Relaxed surfaces of Ru2IrO6 (P321)

Miller indices refer to the conventional cell with roughly a = 8.8 Å, c = 4.3 Å. A slab's termination, or an adsorbate's site, needn't be the most stable one. Unless it was free, the lattice is the bulk crystal's, which may come from another functional.

A (0001) slab (9 Ir, 54 O and 18 Ru atoms, net moment 3.4 μB), relaxed in r2SCAN with the first 36 atoms held:
81
Lattice="8.6749 0 0 -4.3374 7.5127 0 0 0 27.3018" pbc="T T F"
O -0.067 3.309 11.377
O 1.505 5.8 11.377
O -1.439 5.916 11.377
O 1.498 0.789 11.524
O 4.478 0.83 11.463
O 7.243 0.903 11.524
O 2.817 3.219 11.463
O 5.717 3.463 11.463
O 4.271 5.821 11.524
Ir 0 0 12.532
Ru 3.046 0 12.532
Ru -1.523 2.638 12.532
Ru 2.815 4.875 12.532
O -0.066 1.692 13.54
O 2.905 6.609 13.54
O -2.839 6.724 13.54
O 1.38 4.049 13.601
O -1.521 4.293 13.601
O 0.141 6.683 13.601
O 2.899 1.596 13.688
O 5.843 1.712 13.688
O 4.271 4.204 13.688
Ru 5.943 0 14.689
Ru 1.366 2.366 14.689
Ir 4.337 2.504 14.719
Ir 0 5.008 14.66
Ru -2.972 5.147 14.689
O -0.067 3.309 15.691
O 1.505 5.8 15.691
O -1.439 5.916 15.691
O 1.498 0.789 15.839
O 4.478 0.83 15.777
O 7.243 0.903 15.839
O 2.817 3.219 15.777
O 5.717 3.463 15.777
O 4.271 5.821 15.839
O 1.687 0.31 7.044
O 7.563 1.306 7.044
O 3.762 5.897 7.044
Ir 0 0 7.963
Ru 2.884 0.066 8.444
Ru 7.176 2.464 8.444
Ru 2.953 4.982 8.444
O 0.173 1.708 9.095
O -2.945 6.508 9.095
O 2.771 6.809 9.095
O -1.426 4.232 9.184
O 1.385 4.162 9.184
O 0.041 6.632 9.184
O 5.741 1.639 9.293
O 2.886 1.722 9.293
O 4.385 4.152 9.293
Ir 0 5.008 10.334
Ru 1.365 2.386 10.419
Ru -2.954 5.138 10.419
Ru 1.589 7.502 10.419
Ir 4.337 2.504 10.461
Ir 0 0 16.829
Ru 3.052 0.01 16.836
Ru 7.14 2.638 16.836
Ru 2.82 4.865 16.836
O -0.061 1.658 17.886
O 2.932 6.631 17.886
O -2.871 6.737 17.886
O 1.398 4.085 17.98
O -1.499 4.259 17.98
O 0.1 6.681 17.98
O 2.976 1.49 18.052
O 5.897 1.833 18.052
O 4.139 4.19 18.052
Ru 1.363 2.433 18.976
Ru -2.911 5.116 18.976
Ru 1.549 7.476 18.976
Ir 4.337 2.504 19.089
Ir 0 5.008 19.106
O 0.114 3.359 20.029
O -1.485 5.734 20.029
O 1.371 5.932 20.029
O 4.923 0.998 20.141
O 2.74 2.75 20.141
O 5.349 3.764 20.141

A (11-21) slab (12 Ir, 72 O and 24 Ru atoms, net moment 4.3 μB), relaxed in r2SCAN with the first 43 atoms held:
108
Lattice="9.6885 0 0 -1.9624 9.4877 0 0 0 26.5513" pbc="T T F"
Ir 0.932 9.077 11.047
O 6.841 1.988 11.228
O 3.009 4.944 11.268
O -0.815 8.185 11.378
Ru 6.363 0.093 11.482
Ru -1.198 6.249 11.482
Ru 2.479 3.044 11.645
O 7.845 4.393 11.689
O 4.032 7.631 11.794
O 2.005 1.148 11.897
Ru 6.026 3.653 11.989
Ru 2.357 6.641 11.989
Ru 0.221 0.271 12.159
O 0.561 5.787 12.241
O 6.153 8.987 12.26
O 4.297 2.749 12.36
Ir 5.764 7.078 12.556
O 9.073 1.956 12.798
O 1.53 8.291 12.771
O 5.256 5.205 12.898
O 7.554 6.597 13.224
O 5.705 0.348 13.328
O 1.67 3.365 13.413
O 6.523 2.912 13.784
O 2.713 5.86 13.781
O -1.111 9.103 13.89
Ir 4.816 1.948 14.106
Ir 0.906 5.079 14.064
O 8.762 4.347 14.287
O 4.93 7.303 14.327
O 3.069 1.057 14.436
Ru 8.284 2.452 14.541
Ru 0.723 8.609 14.541
Ru 4.4 5.403 14.704
O 0.077 6.753 14.748
O 7.916 0.503 14.853
O 3.926 3.507 14.956
Ru 7.947 6.013 15.048
Ru 4.278 9 15.048
Ru 2.142 2.631 15.218
O 0.348 1.858 15.319
O 2.482 8.147 15.3
O 6.218 5.108 15.419
O -0.282 4.975 7.292
O 5.39 8.073 7.358
O 8.539 1.096 7.719
O 0.746 7.524 7.701
O 4.747 4.242 7.845
Ir 6.857 0.329 7.979
Ir -0.919 6.661 8.045
O 2.941 9.154 8.13
O 1.019 2.54 8.186
O 6.952 5.813 8.272
O 5.897 2.003 8.54
Ru 6.495 3.899 8.525
Ru 2.392 7.283 8.487
Ru 0.489 0.773 8.619
O 2.115 5.263 8.614
O 7.789 8.289 8.69
Ru 0.432 4.177 8.82
Ru 6.009 7.373 9.031
Ru 4.119 1.261 9.056
O 4.186 6.61 9.135
O 2.316 0.354 9.25
O 8.328 3.415 9.213
Ir 3.801 4.721 9.45
O -0.359 5.891 9.747
O 3.316 2.841 9.847
O 5.122 9.035 9.754
O 5.58 4.237 10.174
O 1.776 7.456 10.282
O 9.359 0.993 10.356
O 0.799 3.473 10.722
O 4.607 0.534 10.757
O 6.666 6.737 10.816
Ir 8.675 2.721 11.023
Ir 7.688 9.46 15.621
O 5.425 1.169 15.833
O 1.343 4.336 15.857
O 7.176 7.594 15.915
O -0.209 8.992 16.283
O 7.618 2.779 16.357
O 3.525 5.742 16.352
O 8.459 5.305 16.837
O 4.641 8.222 16.837
O 2.801 1.999 16.935
Ir 6.733 4.366 17.197
Ir 2.845 7.422 17.22
O 8.791 0.26 17.392
Ru 0.524 4.795 17.516
O 4.969 3.56 17.601
O 0.982 6.709 17.565
Ru 4.679 1.529 17.695
Ru 6.396 7.757 17.682
O 2.032 9.075 17.885
Ru 8.052 1.979 18.038
O 0.158 2.908 18.025
O 5.85 5.916 18.041
Ru 3.934 5.205 18.143
Ru 0.036 8.416 18.094
O 6.368 1.191 18.36
O 2.214 4.279 18.425
O 8.072 7.61 18.473
Ir 1.957 2.28 18.661
O 7.526 3.663 18.816
O 1.451 0.491 18.928
O 3.406 6.784 19.013
O 3.747 1.945 19.282

A (10-10) slab (6 Ir, 36 O and 12 Ru atoms, net moment 2.3 μB), relaxed in r2SCAN:
54
Lattice="4.3143 0 0 0 8.6749 0 0 0 28.8596" pbc="T T F"
O 2.84 1.66 7.314
O 3.344 7.424 7.293
O 3.159 4.541 7.452
Ir 2.226 0.043 8.139
Ru 4.148 5.973 8.112
Ru 2.26 3.119 8.296
O 1.211 7.151 8.941
O 1.083 1.432 9.001
O 1.018 4.409 8.99
O 3.198 8.508 9.821
O 3.257 2.849 9.905
O 3.342 5.779 9.861
Ru 0.01 1.271 10.623
Ir 0.02 4.299 10.68
Ru 2.135 7.055 10.703
O 1.016 2.789 11.441
O 1.042 8.504 11.48
O 1.037 5.705 11.607
O 3.161 1.387 12.241
O 3.328 4.346 12.383
O 3.187 7.128 12.424
Ru 2.167 2.909 13.031
Ir 2.126 8.629 13.159
Ru 0.012 5.808 13.33
O 1.056 1.468 13.868
O 1.17 4.353 14.002
O 1.087 7.247 14.14
O 3.227 2.909 14.719
O 3.145 0.016 14.857
O 3.258 5.806 14.992
Ru 4.303 1.47 15.53
Ir 2.188 4.292 15.7
Ru 2.147 7.246 15.829
O 1.127 2.79 16.436
O 0.987 0.009 16.477
O 1.153 5.725 16.618
O 3.277 1.368 17.253
O 3.273 4.166 17.38
O 3.298 7.126 17.418
Ru 2.18 2.718 18.157
Ru 4.304 5.609 18.237
Ir 4.294 8.636 18.179
O 0.972 1.442 18.998
O 1.116 4.17 19.039
O 1.057 7.186 18.955
O 3.297 0.072 19.87
O 3.103 2.813 19.918
O 3.232 5.769 19.859
Ru 2.055 7.457 20.564
Ru 0.166 1.636 20.748
Ir 2.088 4.381 20.72
O 1.155 0.203 21.407
O 1.474 5.997 21.546
O 0.971 3.087 21.566

A (01-11) slab (9 Ir, 54 O and 18 Ru atoms, net moment 5.7 μB), relaxed in r2SCAN with the first 34 atoms held:
81
Lattice="8.6749 0 0 -4.3374 8.6633 0 0 0 25.7913" pbc="T T F"
O 0.066 1.183 10.871
O 2.832 1.239 11.009
O 5.776 1.34 10.951
Ru 2.732 3.223 11.025
O 2.832 5.207 11.041
O 5.776 5.106 11.099
O 0.066 5.262 11.179
Ru 1.523 6.584 11.582
O 2.958 7.833 12.098
Ru 7.309 1.171 12.203
O -2.817 7.621 12.22
O 0.067 7.742 12.25
Ir 4.337 1.066 12.297
O 4.197 3.045 12.382
O -1.498 3.111 12.414
O 1.432 3.012 12.471
Ir 0 4.297 12.896
Ru 5.629 4.297 12.896
O 1.432 5.582 13.32
O -1.498 5.483 13.377
O 4.197 5.549 13.41
O 0.067 0.852 13.542
Ir 4.337 7.528 13.494
O 5.858 0.973 13.572
Ru -1.366 7.423 13.588
O 2.958 0.761 13.693
Ru 1.523 2.01 14.209
O 0.066 3.332 14.612
O 5.776 3.488 14.693
O 2.832 3.388 14.75
Ru 2.732 5.371 14.766
O -2.899 7.255 14.84
O 2.832 7.355 14.782
O 0.066 7.411 14.92
O 1.619 7.705 7.025
O -1.165 8.127 7.009
O 2.787 3.109 7.127
Ru 2.737 1.256 7.442
O 0.172 3.076 7.466
Ru 1.561 4.331 7.902
O 2.981 5.707 8.34
O 4.433 1.031 8.374
O 0.102 5.651 8.416
Ir 0.162 7.665 8.362
Ru 2.749 7.699 8.512
O 7.103 1.015 8.648
O 5.873 5.338 8.567
O 1.361 0.792 8.666
Ir -0.034 2.148 9.131
Ru 5.623 2.192 9.28
O -1.476 3.326 9.628
O 1.431 3.39 9.572
O 4.165 3.421 9.663
Ir 4.339 5.395 9.749
O -1.335 7.354 9.724
O 4.364 7.389 9.662
Ru -1.356 5.326 9.758
O 1.454 7.475 9.911
Ru -2.81 8.517 10.426
Ru 5.86 0.08 15.386
O 1.517 1.143 15.924
O 7.281 1.237 16.007
Ru -1.415 3.292 16.001
O 4.4 1.26 16.064
Ir 4.347 3.249 16.05
O 1.421 5.166 16.167
O 4.194 5.224 16.158
O -1.444 5.265 16.305
Ru -3.025 6.475 16.561
Ir 0.097 6.466 16.716
O 1.408 7.85 17.029
O -1.479 7.605 17.185
O 4.374 7.63 17.234
Ir 0.115 0.836 17.275
Ru 2.867 0.901 17.299
O 5.854 3.261 17.265
O -0.051 2.895 17.357
O 3.026 3.02 17.523
Ru 1.382 3.999 17.742
O 0.599 5.533 18.398
O 1.535 0.938 18.644

A (11-21) slab (12 Ir, 72 O and 24 Ru atoms, net moment 0.5 μB), relaxed in r2SCAN with the first 44 atoms held:
108
Lattice="9.6885 0 0 -1.9624 9.4877 0 0 0 26.3293" pbc="T T F"
O 4.735 4.384 10.935
Ir 6.752 0.36 11.11
Ir -0.989 6.717 11.151
O 2.957 9.116 11.332
O 1.088 2.585 11.372
O 6.952 5.826 11.482
Ru 6.569 3.89 11.586
Ru 2.479 7.221 11.586
Ru 0.558 0.685 11.749
O 5.924 2.034 11.793
O 2.111 5.272 11.898
O 7.81 8.276 12.001
Ru 4.105 1.294 12.093
Ru 0.436 4.282 12.093
O 8.328 3.428 12.345
Ru 6.026 7.4 12.263
O 4.232 6.627 12.364
O 2.376 0.389 12.464
Ir 3.842 4.719 12.66
O -0.391 5.932 12.875
O 5.189 9.084 12.902
O 3.334 2.846 13.002
O 5.633 4.238 13.328
O 1.821 7.476 13.432
O 9.437 1.006 13.517
O 4.602 0.552 13.888
O 0.792 3.501 13.885
O 6.656 6.744 13.994
Ir 8.674 2.72 14.168
Ir 0.932 9.077 14.21
O 6.841 1.988 14.391
O 3.009 4.944 14.431
O -0.815 8.185 14.54
Ru 6.363 0.093 14.645
Ru -1.198 6.249 14.645
Ru 2.479 3.044 14.808
O 7.845 4.393 14.852
O 4.032 7.631 14.957
O 2.005 1.148 15.06
Ru 6.026 3.653 15.152
Ru 2.357 6.641 15.152
Ru 0.221 0.271 15.322
O 0.561 5.787 15.404
O 6.153 8.987 15.423
O -0.452 8.829 7.34
O 7.506 2.64 7.399
O 3.504 5.722 7.47
O 8.549 5.184 7.82
O 4.672 8.237 7.821
O 2.88 1.996 7.959
Ir 6.882 4.326 8.149
Ir 2.997 7.467 8.105
O 8.752 0.194 8.329
O 1.089 6.769 8.253
O 5.066 3.488 8.388
O 2.057 9.182 8.549
Ru 4.597 1.562 8.621
Ru 0.504 4.931 8.61
O 0.212 2.912 8.723
Ru 6.317 7.914 8.728
O 5.897 5.951 8.8
Ru 8.208 1.842 8.935
Ru 0.151 8.456 8.88
Ru 4.109 5.031 9.137
O 6.411 1.069 9.314
O 2.283 4.269 9.265
O -1.544 7.485 9.395
Ir 1.898 2.363 9.563
O 1.394 0.48 9.915
O 7.412 3.537 9.852
O 3.254 6.696 9.871
O 3.678 1.887 10.279
O -0.163 5.087 10.39
O 5.493 8.127 10.454
O 8.564 1.127 10.832
O 0.728 7.66 10.768
O 4.278 2.743 15.63
Ir 5.751 7.115 15.776
O 5.271 5.221 15.94
O 1.556 8.324 15.92
O 9.111 1.982 15.962
O 5.628 0.429 16.394
O 7.567 6.642 16.407
O 1.611 3.416 16.457
O 2.76 5.914 16.932
O 6.571 2.953 16.954
O -1.051 9.105 16.978
Ir 0.973 5.111 17.332
Ir 4.869 1.99 17.396
Ru 8.34 2.477 17.628
O 4.934 7.582 17.619
O -0.888 4.393 17.695
Ru 4.548 5.5 17.708
O 3.045 1.235 17.817
Ru 0.737 8.703 17.78
O 0.166 6.782 18.007
O 4.002 3.635 18.137
O 7.908 0.697 18.233
Ru 2.08 2.92 18.243
Ru 7.862 6.095 18.206
Ru 4.098 9.305 18.163
O 0.382 1.945 18.492
O 2.41 8.474 18.504
O 6.215 5.325 18.568
Ir -1.767 9.441 18.681
O 5.56 1.389 19.135
O 1.554 4.492 19.126
O 7.537 7.674 19.097

A (10-11) slab (9 Ir, 54 O and 18 Ru atoms, net moment 6.4 μB), relaxed in r2SCAN with the first 34 atoms held:
81
Lattice="8.6749 0 0 4.3374 8.6633 0 0 0 25.6274" pbc="T T F"
O 4.478 6.633 10.935
Ru 2.815 0.07 10.962
O 10.173 6.628 11.008
O 7.243 6.727 10.951
O 2.817 2.038 11.064
O 5.717 1.826 11.186
O 8.608 2.003 11.183
Ir 4.337 3.185 11.626
Ru 10.041 3.32 11.583
O 5.843 4.385 12.126
O 2.899 4.486 12.068
O 8.609 4.477 12.244
Ir 8.675 6.446 12.275
Ru 11.721 6.446 12.275
O 8.609 8.415 12.307
O 5.843 8.506 12.424
O 11.574 8.405 12.482
Ir 8.675 1.043 12.924
Ru 5.703 0.908 12.968
O 4.271 2.225 13.367
O 1.38 2.402 13.365
O 7.154 2.19 13.486
O 10.173 6.264 13.542
Ru 7.152 4.158 13.589
O 7.243 6.164 13.599
O 4.478 6.259 13.616
Ru 5.943 7.52 14.146
O 0.141 0.118 14.676
O 5.836 0.113 14.75
O 2.905 0.212 14.693
Ru 2.815 2.218 14.703
O 2.817 4.186 14.806
O 5.717 3.975 14.927
O 8.608 4.152 14.925
O 7.508 4.996 6.915
O 7.259 8.661 7.219
O 10.229 4.325 7.273
O 4.549 8.43 7.406
Ru 7.084 6.719 7.454
O 9.933 8.284 7.485
Ru 1.362 1.163 7.913
Ir 4.46 1.083 7.958
O 2.952 2.375 8.227
O 8.576 2.363 8.389
Ir 8.662 4.367 8.377
O 5.833 2.224 8.469
Ru 2.928 4.292 8.614
O 8.607 6.278 8.597
O 5.754 6.29 8.683
O 11.558 6.263 8.698
Ru 10.044 7.452 9.203
Ir 4.31 7.578 9.175
O 4.207 0.057 9.604
O 1.387 0.236 9.593
O 7.162 0.067 9.722
O 7.211 4.064 9.738
Ru 7.138 2.046 9.797
O 10.093 4.057 9.778
O 4.445 4.128 9.889
Ru 5.944 5.368 10.433
Ir 4.326 5.315 15.383
Ru 10.044 5.452 15.356
O 5.792 6.564 15.872
O 11.567 6.603 15.855
O 8.643 6.679 16.004
O 4.258 1.914 16.104
Ir 8.695 8.614 16.052
Ru 11.689 8.586 16.068
O 1.533 1.994 16.157
O 7.302 1.902 16.359
Ru 5.715 3.095 16.628
Ir 8.797 3.205 16.712
O 9.974 4.673 17.083
Ru 7.139 6.236 17.131
O 4.528 4.448 17.153
O 10.215 8.565 17.243
O 7.238 4.309 17.283
O 4.334 8.317 17.412
O 7.298 8.313 17.469
Ru 1.369 0.744 17.681
O 9.347 2.295 18.394

A (21-31) slab (15 Ir, 90 O and 30 Ru atoms, net moment 3.3 μB), relaxed in r2SCAN with the first 50 atoms held:
135
Lattice="9.6885 0 0 -0.0412 12.2354 0 0 0 27.1026" pbc="T T F"
Ru 6.321 11.112 11.295
Ru 0.18 11.788 11.476
Ir 6.737 7.617 11.579
O 1.749 2.711 11.935
Ru 0.516 8.214 11.875
O 9.139 1.282 11.967
O 2.773 5.304 11.954
O 5.847 9.339 12.013
O 4.99 6.837 12.123
O 8.139 11.005 12.061
Ru 4.063 8.556 12.485
O 6.597 2.137 12.659
Ru 4.607 4.988 12.707
O 0.149 6.404 12.665
O 3.227 10.346 12.683
O 8.814 3.671 12.827
O 2.27 7.833 12.777
O 5.513 11.865 12.926
Ir 4.79 1.452 13.129
Ru 8.162 5.494 13.101
O 3.961 3.243 13.372
O 7.335 7.288 13.445
O 0.677 11.518 13.399
O 2.957 0.799 13.527
Ir 1.88 6.059 13.54
O 6.366 4.731 13.558
O 9.547 8.922 13.598
Ru 8.284 1.925 13.666
Ru 2.142 2.602 13.848
Ir 8.658 10.666 13.951
Ru 2.438 11.263 14.246
O 1.372 4.331 14.339
O 3.67 5.76 14.307
O 4.694 8.353 14.326
O 7.81 0.153 14.385
O 0.413 1.818 14.433
O 6.911 9.886 14.494
Ru 5.985 11.605 14.857
O 8.518 5.186 15.031
O 2.07 9.453 15.036
O 5.189 1.16 15.055
Ru 6.528 8.037 15.079
O 4.191 10.882 15.149
O 1.047 6.72 15.199
O 7.475 2.678 15.298
Ir 6.711 4.501 15.501
Ru 0.395 8.543 15.473
O 5.882 6.292 15.744
O 2.639 2.332 15.771
O 9.256 10.337 15.817
O 8.926 11.998 7.144
O 5.997 12.209 7.773
O 2.594 8.246 7.968
O 4.682 9.844 8.171
Ru 0.468 11.041 8.237
O 1.459 5.708 8.287
Ir 0.916 7.532 8.395
O 9.518 9.266 8.387
Ru 4.369 11.671 8.458
Ir 7.703 12.062 8.641
O 6.579 5.313 8.721
O 3.538 1.05 8.82
O 8.687 6.924 8.777
O 2.241 10.876 8.817
Ru 4.224 8.19 8.931
O 5.633 2.79 8.966
Ir 4.909 4.578 9.259
Ru 7.845 8.665 9.272
O 3.877 6.289 9.461
O 0.967 2.233 9.643
Ru 8.21 5.203 9.581
O 7.122 10.449 9.627
O 9.455 12.153 9.632
O 3.107 3.798 9.654
O 6.051 7.871 9.657
Ru 2.128 5.451 10.053
O 7.965 3.302 10.195
O 6.83 0.56 10.286
Ru 2.69 1.907 10.269
O 1.219 7.254 10.317
O 0.327 4.748 10.391
O 4.576 11.316 10.361
O 3.464 8.822 10.575
Ru 6.249 2.382 10.669
Ir 2.757 10.661 10.768
O 2.052 0.216 11.074
Ir 9.668 2.982 11.145
O 5.456 4.223 11.095
O 8.445 8.479 11.094
O 0.926 9.973 11.081
O 4.472 1.693 11.207
O 7.572 5.845 11.253
O 4.869 3.824 15.883
Ir 3.805 9.116 15.908
Ru 0.5 4.961 16.019
O 8.281 7.819 16.042
O 1.781 12.004 15.966
Ru 4.07 5.618 16.222
Ir 0.944 1.504 16.329
Ru 4.375 2.082 16.716
O 3.321 7.372 16.671
O 5.593 8.839 16.691
O 6.64 11.382 16.688
O 8.915 0.679 16.834
O 0.024 3.186 16.823
O 2.302 4.91 16.814
Ru 7.921 2.347 17.142
O 7.085 4.099 17.394
O 0.799 8.222 17.393
Ru 8.536 11.088 17.535
O 4.023 0.261 17.577
O 6.151 1.66 17.588
O 9.311 5.732 17.554
O 2.996 9.789 17.557
Ru 2.224 11.592 17.797
Ir 8.705 7.599 18.017
O 1.586 1.118 18.093
O 3.63 2.86 18.242
O 4.599 5.373 18.151
O 0.554 10.867 18.242
Ru 2.55 7.964 18.341
O 7.861 9.355 18.257
Ir 5.808 12.069 18.302
O 6.858 7.079 18.633
Ru 5.836 8.746 18.591
Ir 2.808 4.508 18.661
Ru 6.442 5.178 18.861
O 7.626 11.966 18.95
O 5.281 10.444 19.054
O 2.052 6.282 19.151
O 4.204 8.029 19.167
Ru 0.059 5.685 19.414
O 1.096 4.113 19.476
O 8.028 4.956 19.78
O 9.413 7.475 19.881

A (01-12) slab (15 Ir, 90 O and 30 Ru atoms, net moment 8.8 μB), relaxed in r2SCAN with the first 62 atoms held:
135
Lattice="8.6749 0 0 0 15.6325 0 0 0 26.745" pbc="T T F"
O 1.439 12.009 11.241
O 7.169 12.12 11.209
O 1.432 3.528 11.439
Ir 0 7.799 11.438
Ru 2.972 7.924 11.372
O 4.404 12.141 11.357
Ru 1.523 15.479 11.447
O 7.177 3.418 11.47
O 4.197 3.474 11.518
O 8.534 9.7 11.994
O 2.839 9.757 12.041
Ru 7.309 5.251 12.14
Ir 4.337 5.376 12.073
O 5.77 9.647 12.073
Ru 5.86 13.328 12.065
O 0.066 1.033 12.155
O 2.832 1.054 12.302
O 5.776 1.166 12.27
O 4.404 7.294 12.595
O 7.295 7.169 12.721
O 1.521 7.404 12.653
Ru 2.732 2.977 12.792
Ru 1.292 10.793 12.792
Ir 4.337 10.793 12.792
O 1.521 14.182 12.932
O 7.295 14.417 12.864
O 4.404 14.292 12.99
O 5.776 4.788 13.315
O 2.832 4.899 13.283
Ru 7.309 0.703 13.445
O 0.066 4.92 13.43
Ir 4.337 0.578 13.512
Ru 5.86 8.258 13.52
O 2.839 11.829 13.544
O 5.77 11.939 13.512
O 8.534 11.886 13.591
O 1.432 2.426 14.146
O 4.197 2.479 14.067
O 7.177 2.536 14.115
Ru 1.523 6.107 14.138
Ir 0 13.787 14.147
O 4.404 9.445 14.228
Ru 2.972 13.662 14.213
O 1.439 9.577 14.344
O 7.169 9.466 14.376
O 0.067 0.073 14.669
O 5.858 0.183 14.727
O 2.958 15.581 14.794
Ir 0 3.572 14.866
Ru 5.629 3.572 14.866
O 2.958 7.196 14.938
Ru 7.069 11.388 14.866
O 5.858 6.962 15.005
O 0.067 7.071 15.063
O 1.439 13.199 15.388
O 7.169 13.311 15.356
Ru 2.972 9.115 15.519
O 4.404 13.332 15.504
Ru 1.523 1.037 15.594
O 7.177 4.608 15.617
O 1.432 4.718 15.585
Ir 0 8.989 15.585
O 4.79 10.899 7.15
O 2.659 8.997 7.626
O 5.439 8.001 7.856
O 5.906 15.582 7.935
O 3.087 0.572 8.057
Ru 5.712 12.147 8.149
Ir 4.335 9.51 8.443
O 7.214 13.234 8.747
O 4.264 13.321 8.73
O 1.502 12.903 8.838
Ru 2.581 2.135 8.945
Ru 1.474 9.674 8.901
O 3.013 3.909 9.001
O 0.577 3.378 9.089
Ir 4.42 15.282 9.219
O 5.962 10.492 9.254
O 3.011 10.795 9.28
O 8.636 10.719 9.407
Ru 7.049 15.179 9.362
Ru 5.861 7.253 9.511
O 4.366 1.571 9.717
O 7.114 1.413 9.95
O 1.348 1.147 10
Ru 1.617 4.805 10.029
O 4.223 8.231 9.954
Ru 2.949 12.61 10.018
Ir 8.674 12.622 9.995
O 1.447 8.264 10.123
O 7.261 8.312 10.116
O 8.641 14.562 10.427
O 2.963 14.571 10.476
O 5.744 14.593 10.635
Ir 8.656 2.384 10.695
O 5.789 5.747 10.738
O 0.076 5.84 10.79
O 2.979 5.999 10.784
Ru 7.085 10.208 10.764
Ru 5.62 2.39 10.857
O 4.221 4.653 15.613
Ru 7.216 6.455 16.226
O 5.777 10.855 16.203
O 8.531 10.886 16.172
Ir 4.327 6.51 16.251
O 2.914 10.921 16.311
Ru 5.849 14.5 16.266
O 0.053 2.26 16.37
O 5.727 2.448 16.445
O 2.78 2.21 16.547
O 1.539 8.757 16.713
O 4.314 8.432 16.774
Ru 2.853 4.223 16.895
Ru 1.32 11.997 16.857
O 1.554 15.346 16.947
O 7.392 8.4 16.975
Ir 4.44 11.983 17.031
O 7.3 15.397 17.21
O 4.448 15.515 17.209
O 2.91 5.988 17.513
O 5.852 6.157 17.472
Ru 5.763 9.356 17.475
Ru 7.363 1.632 17.628
Ir 4.346 1.824 17.73
O 5.738 13.244 17.664
O 2.884 12.958 17.763
O 0.13 12.923 17.902
O 3.888 3.598 18.31
Ru 2.842 14.893 18.308
O 4.903 10.681 18.432
Ir 0.162 14.728 18.459
O 8.595 0.976 18.833
O 5.966 1.78 18.775
O 3.199 0.938 19.008
O 1.582 14.463 19.697

A (11-21) slab (9 Ir, 54 O and 18 Ru atoms, net moment 4.3 μB), relaxed in r2SCAN with the first 30 atoms held:
81
Lattice="9.6885 0 0 -1.9624 9.4877 0 0 0 23.4925" pbc="T T F"
O 5.633 4.238 10.165
O 1.821 7.476 10.269
O 9.437 1.006 10.354
O 4.602 0.552 10.725
O 0.792 3.501 10.722
O 6.656 6.744 10.831
Ir 8.674 2.72 11.006
Ir 0.932 9.077 11.047
O 6.841 1.988 11.228
O 3.009 4.944 11.268
O -0.815 8.185 11.378
Ru 6.363 0.093 11.482
Ru -1.198 6.249 11.482
Ru 2.479 3.044 11.645
O 7.845 4.393 11.689
O 4.032 7.631 11.794
O 2.005 1.148 11.897
Ru 6.026 3.653 11.989
Ru 2.357 6.641 11.989
Ru 0.221 0.271 12.159
O 0.561 5.787 12.241
O 6.153 8.987 12.26
O 4.297 2.749 12.36
Ir 5.764 7.078 12.556
O 9.073 1.956 12.798
O 1.53 8.291 12.771
O 5.256 5.205 12.898
O 7.554 6.597 13.224
O 5.705 0.348 13.328
O 1.67 3.365 13.413
O -0.244 5.002 7.298
O 5.425 8.1 7.366
O 8.582 1.112 7.721
O 0.778 7.551 7.695
O 4.785 4.274 7.85
Ir 6.89 0.355 7.978
Ir -0.884 6.691 8.042
O 2.971 9.195 8.105
O 1.068 2.56 8.184
O 6.988 5.837 8.277
O 5.947 2.035 8.528
Ru 6.535 3.92 8.514
Ru 2.427 7.315 8.481
Ru 0.533 0.792 8.615
O 2.152 5.288 8.619
O 7.827 8.313 8.704
Ru 0.47 4.195 8.824
Ru 4.151 1.305 9.031
Ru 6.04 7.394 9.039
O 4.221 6.635 9.141
O 8.37 3.417 9.2
O 2.366 0.386 9.267
Ir 3.838 4.746 9.459
O -0.358 5.911 9.747
O 3.336 2.872 9.849
O 5.139 9.066 9.756
O 6.522 2.922 13.79
O 2.687 5.855 13.774
O -1.108 9.12 13.876
Ir 4.815 1.949 14.119
Ir 0.88 5.079 14.118
O 4.889 7.314 14.319
O 3.082 1.084 14.489
Ru 8.279 2.4 14.463
O 8.731 4.327 14.488
Ru 4.442 5.348 14.638
Ru 0.789 8.609 14.635
O 0.055 6.701 14.84
O 7.912 0.507 14.976
O 3.935 3.474 15.013
Ru 7.775 6.019 15.042
Ru 4.165 9.029 15.004
Ru 2.054 2.705 15.146
O 2.473 8.238 15.309
O 0.296 1.863 15.411
O 6.126 5.21 15.432
Ir 7.741 9.362 15.606
O 5.588 1.227 15.741
O 1.504 4.353 15.85
O 7.23 7.58 15.882
O -0.142 9.053 16.217
